Relaxed structures: monolayer ZrS2 on V(110)

The learned potential PET-MAD placed the sheet on the contact. DFT then relaxed the sheet and the contact's outer planes.

The sheet on a slab of the contact (S16V75Zr8), relaxed in r2SCAN+rVV10:
99
Lattice="-1.8391 9.556 0 -9.1953 -3.1853 0 0 0 27.4262" pbc="T T F"
V -7.724 -0.637 7.095
V -5.149 -0.425 7.095
V -2.575 -0.212 7.095
V 0 0 7.095
V -8.828 1.699 7.095
V -6.253 1.911 7.095
V -3.678 2.124 7.095
V -1.103 2.336 7.095
V -9.931 4.035 7.095
V -7.356 4.247 7.095
V -4.782 4.46 7.095
V -2.207 4.672 7.095
V -8.46 6.583 7.095
V -5.885 6.795 7.095
V -3.31 7.008 7.095
V -8.46 -1.911 9.062
V -5.885 -1.699 9.062
V -9.563 0.425 9.062
V -6.988 0.637 9.062
V -4.414 0.849 9.062
V -1.839 1.062 9.062
V -8.092 2.973 9.062
V -5.517 3.185 9.062
V -2.942 3.398 9.062
V -9.195 5.309 9.062
V -6.621 5.521 9.062
V -4.046 5.734 9.062
V -1.471 5.946 9.062
V -5.149 8.069 9.062
V -2.575 8.282 9.062
V -7.724 -0.637 11.175
V -5.149 -0.425 11.175
V -2.575 -0.212 11.175
V 0 0 11.175
V -8.828 1.699 11.175
V -6.253 1.911 11.175
V -3.678 2.124 11.175
V -1.103 2.336 11.175
V -9.931 4.035 11.175
V -7.356 4.247 11.175
V -4.782 4.46 11.175
V -2.207 4.672 11.175
V -8.46 6.583 11.175
V -5.885 6.795 11.175
V -3.31 7.008 11.175
V -8.46 -1.911 13.245
V -5.885 -1.699 13.245
V -9.563 0.425 13.245
V -6.988 0.637 13.245
V -4.414 0.849 13.245
V -1.839 1.062 13.245
V -8.092 2.973 13.245
V -5.517 3.185 13.245
V -2.942 3.398 13.245
V -9.195 5.309 13.245
V -6.621 5.521 13.245
V -4.046 5.734 13.245
V -1.471 5.946 13.245
V -5.149 8.069 13.245
V -2.575 8.282 13.245
V -5.03 -0.477 15.231
V -2.567 -0.269 15.217
V -7.304 4.268 15.217
V -8.355 6.506 15.231
V -5.97 6.844 15.185
V -3.783 2.047 15.275
V -9.917 4.163 15.276
V -2.286 4.717 15.296
V -9.121 -3.137 15.385
V -6.258 1.823 15.384
V -7.723 -0.638 15.525
V -8.892 1.704 15.502
V -1.14 2.389 15.503
V -4.812 4.436 15.493
V -3.305 7.046 15.493
S -4.944 6.252 17.024
S -1.553 0.565 17.064
S -7.519 2.973 17.063
S -3.147 3.351 17.057
S -1.533 6.146 17.057
S -7.528 -2.591 17.186
S -5.934 0.17 17.186
S -9.111 0.164 17.377
Zr -3.579 -0.946 17.988
Zr -7.223 5.483 17.988
Zr -5.271 2.444 18.199
Zr -1.809 8.439 18.199
Zr -3.452 5.391 18.736
Zr -1.689 2.24 19.017
Zr -9.038 2.254 19.017
Zr -7.261 -0.905 19.1
S -3.713 1.054 19.722
S -9.022 4.6 19.722
S -7.039 7.462 19.671
S -5.526 4.415 19.752
S -3.644 7.675 19.752
S -9.118 -2.174 20.181
S -7.09 1.338 20.181
S -1.729 4.395 20.358

The sheet on a slab of the contact (S16V90Zr8), relaxed in r2SCAN+rVV10:
114
Lattice="-1.8391 9.556 0 -9.1953 -3.1853 0 0 0 29.56" pbc="T T F"
V -8.46 -1.911 7.114
V -5.885 -1.699 7.114
V -9.563 0.425 7.114
V -6.988 0.637 7.114
V -4.414 0.849 7.114
V -1.839 1.062 7.114
V -8.092 2.973 7.114
V -5.517 3.185 7.114
V -2.942 3.398 7.114
V -9.195 5.309 7.114
V -6.621 5.521 7.114
V -4.046 5.734 7.114
V -1.471 5.946 7.114
V -5.149 8.069 7.114
V -2.575 8.282 7.114
V -7.724 -0.637 9.083
V -5.149 -0.425 9.083
V -2.575 -0.212 9.083
V 0 0 9.083
V -8.828 1.699 9.083
V -6.253 1.911 9.083
V -3.678 2.124 9.083
V -1.103 2.336 9.083
V -9.931 4.035 9.083
V -7.356 4.247 9.083
V -4.782 4.46 9.083
V -2.207 4.672 9.083
V -8.46 6.583 9.083
V -5.885 6.795 9.083
V -3.31 7.008 9.083
V -8.46 -1.911 11.186
V -5.885 -1.699 11.186
V -9.563 0.425 11.186
V -6.988 0.637 11.186
V -4.414 0.849 11.186
V -1.839 1.062 11.186
V -8.092 2.973 11.186
V -5.517 3.185 11.186
V -2.942 3.398 11.186
V -9.195 5.309 11.186
V -6.621 5.521 11.186
V -4.046 5.734 11.186
V -1.471 5.946 11.186
V -5.149 8.069 11.186
V -2.575 8.282 11.186
V -7.724 -0.637 13.282
V -5.149 -0.425 13.282
V -2.575 -0.212 13.282
V 0 0 13.282
V -8.828 1.699 13.282
V -6.253 1.911 13.282
V -3.678 2.124 13.282
V -1.103 2.336 13.282
V -9.931 4.035 13.282
V -7.356 4.247 13.282
V -4.782 4.46 13.282
V -2.207 4.672 13.282
V -8.46 6.583 13.282
V -5.885 6.795 13.282
V -3.31 7.008 13.282
V -8.46 -1.911 15.362
V -5.885 -1.699 15.362
V -9.563 0.425 15.362
V -6.988 0.637 15.362
V -4.414 0.849 15.362
V -1.839 1.062 15.362
V -8.092 2.973 15.362
V -5.517 3.185 15.362
V -2.942 3.398 15.362
V -9.195 5.309 15.362
V -6.621 5.521 15.362
V -4.046 5.734 15.362
V -1.471 5.946 15.362
V -5.149 8.069 15.362
V -2.575 8.282 15.362
V -2.564 -0.269 17.341
V -7.302 4.266 17.341
V -5.975 6.847 17.305
V -5.03 -0.47 17.356
V -3.783 2.041 17.399
V -9.911 4.166 17.399
V -2.291 4.72 17.419
V -8.361 6.502 17.356
V -9.124 -3.135 17.505
V -6.262 1.823 17.505
V -7.725 -0.637 17.648
V -8.896 1.703 17.627
V -1.142 2.393 17.627
V -4.811 4.435 17.618
V -3.304 7.046 17.619
S -4.947 6.253 19.141
S -1.551 0.569 19.185
S -7.522 2.969 19.185
S -3.143 3.35 19.174
S -1.531 6.142 19.174
S -7.53 -2.585 19.309
S -5.94 0.169 19.309
S -9.112 0.163 19.504
Zr -3.578 -0.945 20.101
Zr -7.224 5.481 20.101
Zr -5.27 2.441 20.31
Zr -1.806 8.438 20.31
Zr -3.458 5.395 20.852
Zr -1.686 2.238 21.142
Zr -9.035 2.251 21.142
Zr -7.255 -0.909 21.226
S -3.714 1.055 21.838
S -9.024 4.599 21.838
S -7.034 7.458 21.791
S -5.525 4.41 21.867
S -3.639 7.676 21.867
S -9.116 -2.174 22.305
S -7.09 1.336 22.306
S -1.732 4.397 22.478
